SnAt2 (P63mc)

The starting structure is a guess, made by putting other elements into another crystal's structure, with its cell estimated from like compounds, by learned potentials and a fit to DFT's volumes.

Method
Our DFT code relaxed the cell in r2SCAN+rVV10, with our DFT code's soft PAW datasets, plane waves to 620 eV, Gaussian smearing of 0.02 eV. That geometry also served for the hybrid HSE06 (VASP). A copy was also relaxed with rVV10 (our DFT code).

Computing times, on virtual CPUs of a shared AMD EPYC server
Method | k-points | One run
r2SCAN+rVV10 (our DFT code) | 6×6×2 | 47 s on 1 CPU
r2SCAN+rVV10 (VASP) | 6×6×2 | not given
rVV10 (our DFT code) | 6×6×2 | 40 s on 1 CPU
r2SCAN (VASP) | 6×6×2 | not given
TASK (VASP) | 6×6×2 | not given
HSE06 (VASP) | 4×4×1 | not given
N12-SX (VASP) | 4×4×1 | not given
One run is the wall time to compute the 6-atom cell from scratch, at fixed geometry with those k-points, plus any analysis of its bands, orbitals and charges, which differs between methods. Semilocal runs correct the energies, forces and stresses of HSE06 (VASP) and N12-SX (VASP) for a coarse k-mesh, and a single run's time leaves them out.

Spin-orbit coupling splits the 6p bands of At by 2 eV or more, so the gaps, masses and densities of states of a method without it are rough. The HSE06 k-mesh is coarse, which can put its gap about 0.05 eV off.

Structure
data_SnAt2
_symmetry_space_group_name_H-M 'P63mc'
_symmetry_Int_Tables_number 186
_cell_length_a 4.532
_cell_length_b 4.532
_cell_length_c 14.452
_cell_angle_alpha 90
_cell_angle_beta 90
_cell_angle_gamma 120
loop_
_atom_site_label
_atom_site_fract_x
_atom_site_fract_y
_atom_site_fract_z
Sn1 0.3333 0.6667 0.0003
At1 0 0 0.1352
At2 0.3333 0.6667 0.3654

Stability
At 0 K, rVV10 finds no imaginary vibration at the zone centre.

Properties
Band gap (eV): r2SCAN+rVV10 gives 1.25, HSE06 gives 1.55, rVV10 gives 0.89
Formation energy (eV/atom): r2SCAN+rVV10 gives −0.635, rVV10 gives −0.595
Volume per atom (Å³): r2SCAN+rVV10 gives 42.84, rVV10 gives 43.75
Bulk modulus (GPa): rVV10 gives 18
Harmonic-mean electron mass (m_e): r2SCAN+rVV10 gives 0.201, HSE06 gives 0.203, rVV10 gives 0.173

In r2SCAN+rVV10 the gap is direct; the valence edge is mainly At p and Sn s; the conduction edge is mainly Sn p. TASK in the program VASP disagrees on the band gap, giving 2.03 eV.